Relaxed structures: Pm-3m TmMg(100) on R-3m SrCN2(01-12)

6 cells of TmMg(100) on 4 of SrCN2(01-12), with [011] along [01-1-1]; the film is strained by +4.7% and −0.3% in the plane and −2.4% along its normal. The learned potential PET-MAD placed the film on the substrate, for up to three pairs of terminations. DFT then relaxed up to 6 Å on each side of the interface, with the rest of the substrate held and the rest of the film rigid, and the same atoms of each slab alone.

The interface (24 C, 24 Mg, 48 N, 24 Sr and 24 Tm atoms), relaxed in r2SCAN+rVV10:
144
Lattice="0 5.533 0 -15.8087 0 0 0 0 46.08" pbc="T T F"
N -15.807 2.302 6.891
N -11.855 2.302 6.891
N -7.903 2.302 6.891
N -3.95 2.302 6.891
C -15.806 1.136 7.244
C -11.854 1.136 7.244
C -7.902 1.136 7.244
C -3.95 1.136 7.244
Sr -13.829 3.843 7.287
Sr -9.877 3.843 7.287
Sr -5.925 3.843 7.287
Sr -1.973 3.843 7.287
N -15.805 5.491 7.627
N -11.853 5.491 7.627
N -7.901 5.491 7.627
N -3.949 5.491 7.627
N -13.834 3.756 9.851
N -9.881 3.756 9.851
N -5.929 3.756 9.851
N -1.977 3.756 9.851
C -13.834 2.625 10.326
C -9.882 2.625 10.326
C -5.929 2.625 10.326
C -1.977 2.625 10.326
Sr -11.856 5.396 10.288
Sr -7.904 5.396 10.288
Sr -3.952 5.396 10.288
Sr 0.001 5.396 10.288
N -13.833 1.496 10.807
N -9.881 1.496 10.807
N -5.929 1.496 10.807
N -1.977 1.496 10.807
N -11.857 5.188 12.92
N -7.904 5.188 12.92
N -3.952 5.188 12.92
N 0 5.188 12.92
Sr -13.833 1.298 13.428
Sr -9.88 1.298 13.428
Sr -5.928 1.298 13.428
Sr -1.976 1.298 13.428
C -11.857 4.065 13.428
C -7.904 4.065 13.428
C -3.952 4.065 13.428
C 0 4.065 13.428
N -11.857 2.942 13.937
N -7.904 2.942 13.937
N -3.952 2.942 13.937
N 0 2.942 13.937
N -13.833 1.066 16.038
N -9.88 1.066 16.038
N -5.928 1.066 16.038
N -1.976 1.066 16.038
Sr -11.857 2.71 16.547
Sr -7.904 2.71 16.547
Sr -3.952 2.71 16.547
Sr 0 2.71 16.547
C -13.833 5.476 16.547
C -9.88 5.476 16.547
C -5.928 5.476 16.547
C -1.976 5.476 16.547
N -13.833 4.354 17.055
N -9.88 4.354 17.055
N -5.928 4.354 17.055
N -1.976 4.354 17.055
N -11.859 2.333 19.113
N -7.789 2.57 19.17
N -0.12 2.575 19.172
N -3.952 2.801 19.201
C -15.766 1.438 19.612
C -7.951 1.433 19.613
C -11.858 1.239 19.673
C -3.955 1.66 19.66
Sr -13.812 4.022 19.71
Sr -9.905 4.018 19.71
Sr -5.941 4.398 19.656
Sr -1.968 4.402 19.656
N -15.615 0.311 20.082
N -8.101 0.306 20.084
N -3.958 0.525 20.132
N -11.858 0.153 20.261
N -13.826 2.71 22.081
N -9.891 2.702 22.081
N -5.952 4.667 22.253
N -1.958 4.678 22.252
Sr -15.781 0.925 22.64
Sr -7.947 0.904 22.644
Sr -3.96 0.834 22.799
Sr -11.864 0.958 22.778
C -6.019 3.602 22.844
C -1.904 3.612 22.843
C -13.898 3.724 22.762
C -9.831 3.716 22.763
N -6.073 2.495 23.405
N -1.861 2.502 23.403
N -13.962 4.798 23.384
N -9.78 4.79 23.387
Tm -6.32 2.36 25.706
Tm -1.627 2.361 25.705
Tm -14.207 4.941 25.68
Tm -9.547 4.938 25.683
Tm -11.879 2.222 26.254
Tm -3.975 5.086 26.271
Mg -14.652 2.212 27.608
Mg -9.108 2.21 27.61
Mg -6.757 5.107 27.605
Mg -1.194 5.108 27.604
Mg -3.974 2.297 27.808
Mg -11.879 5.022 27.801
Tm -11.881 2.264 29.546
Tm -6.582 2.306 29.509
Tm -1.368 2.307 29.51
Tm -14.482 5.02 29.506
Tm -9.278 5.019 29.507
Tm -3.976 5.061 29.549
Mg -14.515 2.28 31.348
Mg -9.245 2.28 31.348
Mg -3.976 2.28 31.348
Mg -11.88 5.047 31.348
Mg -6.61 5.047 31.348
Mg -1.341 5.047 31.348
Tm -11.88 2.28 33.172
Tm -6.61 2.28 33.172
Tm -1.341 2.28 33.172
Tm -14.515 5.047 33.172
Tm -9.245 5.047 33.172
Tm -3.976 5.047 33.172
Mg -14.513 2.281 35.029
Mg -9.243 2.281 35.029
Mg -3.974 2.281 35.029
Mg -11.878 5.047 35.029
Mg -6.609 5.047 35.029
Mg -1.339 5.047 35.029
Tm -11.88 2.279 36.934
Tm -6.61 2.279 36.934
Tm -1.34 2.279 36.934
Tm -14.514 5.046 36.934
Tm -9.245 5.046 36.934
Tm -3.975 5.046 36.934
Mg -14.513 2.278 38.872
Mg -9.243 2.278 38.872
Mg -3.973 2.278 38.872
Mg -11.878 5.045 38.872
Mg -6.608 5.045 38.872
Mg -1.339 5.045 38.872

The strained slab of Pm-3m TmMg(100) alone (24 Mg and 24 Tm atoms), relaxed in r2SCAN+rVV10:
48
Lattice="0 5.533 0 -15.8087 0 0 0 0 26.88" pbc="T T F"
Tm -11.882 2.325 7.076
Tm -6.613 2.325 7.076
Tm -1.343 2.325 7.075
Tm -14.517 5.091 7.076
Tm -9.248 5.091 7.076
Tm -3.978 5.091 7.075
Mg -14.517 2.325 8.825
Mg -9.247 2.325 8.825
Mg -3.978 2.325 8.824
Mg -11.882 5.091 8.825
Mg -6.613 5.091 8.825
Mg -1.343 5.091 8.824
Tm -11.882 2.324 10.636
Tm -6.612 2.325 10.636
Tm -1.343 2.325 10.636
Tm -14.517 5.091 10.636
Tm -9.247 5.091 10.636
Tm -3.978 5.091 10.636
Mg -14.517 2.325 12.484
Mg -9.247 2.325 12.484
Mg -3.978 2.325 12.484
Mg -11.882 5.091 12.484
Mg -6.613 5.091 12.484
Mg -1.343 5.091 12.484
Tm -11.882 2.325 14.307
Tm -6.613 2.325 14.307
Tm -1.343 2.325 14.307
Tm -14.517 5.091 14.307
Tm -9.247 5.091 14.307
Tm -3.978 5.091 14.307
Mg -14.515 2.325 16.165
Mg -9.246 2.325 16.165
Mg -3.976 2.325 16.165
Mg -11.881 5.092 16.165
Mg -6.611 5.092 16.165
Mg -1.341 5.092 16.165
Tm -11.882 2.324 18.069
Tm -6.612 2.324 18.069
Tm -1.343 2.324 18.069
Tm -14.517 5.09 18.069
Tm -9.247 5.09 18.069
Tm -3.978 5.09 18.069
Mg -14.515 2.323 20.007
Mg -9.245 2.323 20.007
Mg -3.976 2.323 20.007
Mg -11.88 5.089 20.007
Mg -6.61 5.089 20.007
Mg -1.341 5.089 20.007

The interface (24 C, 24 Mg, 48 N, 24 Sr and 24 Tm atoms), relaxed in r2SCAN+rVV10:
144
Lattice="0 5.533 0 -15.8087 0 0 0 0 46.08" pbc="T T F"
N -15.807 2.302 7.063
N -11.855 2.302 7.063
N -7.903 2.302 7.063
N -3.95 2.302 7.063
C -15.806 1.136 7.416
C -11.854 1.136 7.416
C -7.902 1.136 7.416
C -3.95 1.136 7.416
Sr -13.829 3.843 7.46
Sr -9.877 3.843 7.46
Sr -5.925 3.843 7.46
Sr -1.973 3.843 7.46
N -15.805 5.491 7.799
N -11.853 5.491 7.799
N -7.901 5.491 7.799
N -3.949 5.491 7.799
N -13.834 3.756 10.024
N -9.881 3.756 10.024
N -5.929 3.756 10.024
N -1.977 3.756 10.024
C -13.834 2.625 10.499
C -9.882 2.625 10.499
C -5.929 2.625 10.499
C -1.977 2.625 10.499
Sr -11.856 5.396 10.46
Sr -7.904 5.396 10.46
Sr -3.952 5.396 10.46
Sr 0.001 5.396 10.46
N -13.833 1.496 10.979
N -9.881 1.496 10.979
N -5.929 1.496 10.979
N -1.977 1.496 10.979
N -11.857 5.188 13.093
N -7.904 5.188 13.093
N -3.952 5.188 13.093
N 0 5.188 13.093
Sr -13.833 1.298 13.601
Sr -9.88 1.298 13.601
Sr -5.928 1.298 13.601
Sr -1.976 1.298 13.601
C -11.857 4.065 13.601
C -7.904 4.065 13.601
C -3.952 4.065 13.601
C 0 4.065 13.601
N -11.857 2.942 14.109
N -7.904 2.942 14.109
N -3.952 2.942 14.109
N 0 2.942 14.109
N -13.833 1.066 16.211
N -9.88 1.066 16.211
N -5.928 1.066 16.211
N -1.976 1.066 16.211
Sr -11.857 2.71 16.719
Sr -7.904 2.71 16.719
Sr -3.952 2.71 16.719
Sr 0 2.71 16.719
C -13.833 5.476 16.719
C -9.88 5.476 16.719
C -5.928 5.476 16.719
C -1.976 5.476 16.719
N -13.833 4.354 17.227
N -9.88 4.354 17.227
N -5.928 4.354 17.227
N -1.976 4.354 17.227
N -15.718 2.396 19.307
N -4.042 2.396 19.307
N -11.796 2.617 19.34
N -7.964 2.616 19.34
C -3.946 1.252 19.749
C -0.005 1.252 19.749
C -11.853 1.493 19.834
C -7.906 1.493 19.834
Sr -13.816 4.173 19.817
Sr -5.943 4.173 19.817
Sr -9.88 4.312 19.846
Sr -1.975 3.892 19.859
N -3.859 0.114 20.207
N -0.092 0.114 20.207
N -11.911 0.373 20.339
N -7.847 0.373 20.339
N -1.975 2.067 22.172
N -13.815 4.256 22.425
N -5.944 4.255 22.425
N -9.879 4.319 22.46
C -1.974 3.151 22.73
Sr -3.906 0.356 22.789
Sr -0.043 0.358 22.788
C -13.951 3.141 22.913
C -5.806 3.139 22.913
C -9.879 3.194 22.939
Sr -11.903 0.464 22.956
Sr -7.855 0.463 22.956
N -1.973 4.287 23.234
N -14.079 2.021 23.414
N -5.677 2.02 23.415
N -9.878 2.056 23.427
Mg -1.973 4.356 25.416
Mg -14.701 2.039 25.546
Mg -5.052 2.039 25.546
Mg -9.877 2.05 25.607
Mg -12.531 4.504 26.032
Mg -7.223 4.504 26.032
Tm -1.972 1.764 27.435
Tm -15.213 4.668 27.581
Tm -4.541 4.669 27.581
Tm -9.877 4.694 27.707
Tm -12.428 1.794 27.753
Tm -7.326 1.794 27.753
Mg -15.164 1.883 29.438
Mg -4.589 1.883 29.438
Mg -1.972 4.573 29.443
Mg -12.548 4.581 29.453
Mg -7.205 4.581 29.453
Mg -9.877 1.893 29.567
Tm -12.511 1.851 31.266
Tm -7.242 1.851 31.266
Tm -1.972 1.851 31.266
Tm -15.146 4.618 31.266
Tm -9.877 4.618 31.266
Tm -4.607 4.618 31.266
Mg -15.146 1.851 33.09
Mg -9.877 1.851 33.09
Mg -4.607 1.851 33.09
Mg -12.511 4.618 33.09
Mg -7.242 4.618 33.09
Mg -1.972 4.618 33.09
Tm -12.515 1.851 34.991
Tm -7.245 1.851 34.991
Tm -1.976 1.851 34.991
Tm -15.15 4.618 34.991
Tm -9.88 4.618 34.991
Tm -4.61 4.618 34.991
Mg -15.145 1.854 36.871
Mg -9.876 1.854 36.871
Mg -4.606 1.854 36.871
Mg -12.51 4.621 36.871
Mg -7.241 4.621 36.871
Mg -1.971 4.621 36.871
Tm -12.511 1.851 38.694
Tm -7.241 1.851 38.694
Tm -1.972 1.851 38.694
Tm -15.146 4.617 38.694
Tm -9.876 4.617 38.694
Tm -4.606 4.617 38.694

The strained slab of Pm-3m TmMg(100) alone (24 Mg and 24 Tm atoms), relaxed in r2SCAN+rVV10:
48
Lattice="0 5.533 0 -15.8087 0 0 0 0 26.88" pbc="T T F"
Mg -15.143 1.954 6.998
Mg -9.873 1.954 6.998
Mg -4.604 1.954 6.998
Mg -12.508 4.72 6.998
Mg -7.239 4.72 6.998
Mg -1.968 4.72 6.998
Tm -12.508 1.954 8.928
Tm -7.238 1.954 8.928
Tm -1.969 1.954 8.928
Tm -15.143 4.721 8.928
Tm -9.873 4.721 8.928
Tm -4.604 4.721 8.928
Mg -15.143 1.954 10.767
Mg -9.873 1.954 10.767
Mg -4.604 1.954 10.767
Mg -12.508 4.721 10.767
Mg -7.239 4.721 10.767
Mg -1.969 4.721 10.767
Tm -12.508 1.954 12.578
Tm -7.239 1.954 12.578
Tm -1.969 1.954 12.578
Tm -15.143 4.721 12.578
Tm -9.874 4.721 12.578
Tm -4.604 4.721 12.578
Mg -15.143 1.954 14.401
Mg -9.874 1.954 14.401
Mg -4.604 1.954 14.401
Mg -12.508 4.721 14.401
Mg -7.239 4.721 14.401
Mg -1.969 4.721 14.401
Tm -12.512 1.955 16.302
Tm -7.242 1.955 16.302
Tm -1.973 1.955 16.302
Tm -15.146 4.721 16.302
Tm -9.877 4.721 16.302
Tm -4.607 4.721 16.302
Mg -15.142 1.958 18.183
Mg -9.873 1.958 18.183
Mg -4.603 1.958 18.183
Mg -12.507 4.724 18.183
Mg -7.238 4.724 18.183
Mg -1.968 4.724 18.183
Tm -12.508 1.954 20.005
Tm -7.238 1.954 20.005
Tm -1.969 1.954 20.005
Tm -15.143 4.72 20.005
Tm -9.873 4.72 20.005
Tm -4.603 4.72 20.005
